Relaxed surfaces of BaAl10Ni8 (P4/mmm)

Miller indices refer to the conventional cell with roughly a = 4.1 Å, c = 16.8 Å. A slab's termination, or an adsorbate's site, needn't be the most stable one. Unless it was free, the lattice is the bulk crystal's, which may come from another functional.

A (001) slab (20 Al, 2 Ba and 16 Ni atoms), relaxed in r2SCAN:
38
Lattice="5.688 0 0 0 5.688 0 0 0 33.3385" pbc="T T F"
Ba 0 0 8.13
Al 1.416 1.416 10.878
Al 4.272 1.416 10.878
Al 1.416 4.272 10.878
Al 4.272 4.272 10.878
Ni 2.844 2.844 12.292
Ni 0 0 12.359
Ni 2.844 0 12.367
Ni 0 2.844 12.367
Al 1.426 1.426 13.779
Al 4.262 1.426 13.779
Al 1.426 4.262 13.779
Al 4.262 4.262 13.779
Ni 0 0 15.234
Ni 2.844 0 15.238
Ni 0 2.844 15.238
Ni 2.844 2.844 15.227
Al 1.422 1.422 16.669
Al 4.266 1.422 16.669
Al 1.422 4.266 16.669
Al 4.266 4.266 16.669
Ni 0 0 18.111
Ni 2.844 0 18.1
Ni 0 2.844 18.1
Ni 2.844 2.844 18.104
Al 1.418 1.418 19.56
Al 4.27 1.418 19.56
Al 1.418 4.27 19.56
Al 4.27 4.27 19.56
Ni 0 0 21.046
Ni 2.844 0 20.972
Ni 0 2.844 20.972
Ni 2.844 2.844 20.979
Al 1.428 1.428 22.461
Al 4.26 1.428 22.461
Al 1.428 4.26 22.461
Al 4.26 4.26 22.461
Ba 2.844 2.844 25.209

A (001) slab (10 Al, 1 Ba and 8 Ni atoms), relaxed in r2SCAN with the first 10 atoms held:
19
Lattice="4.022 0 0 0 4.022 0 0 0 30.3643" pbc="T T F"
Ni 0 0 12.259
Ni 2.011 2.011 12.269
Al 2.011 0 13.695
Al 0 2.011 13.695
Ni 0 0 15.131
Ni 2.011 2.011 15.121
Al 2.011 0 16.585
Al 0 2.011 16.585
Ni 2.011 2.011 17.97
Ni 0 0 18.055
Al 2.011 0 7.965
Al 0 2.011 7.965
Ni 0 0 9.305
Ni 2.011 2.011 9.308
Al 2.011 0 10.806
Al 0 2.011 10.806
Al 2.011 0 19.495
Al 0 2.011 19.495
Ba 0 0 22.287
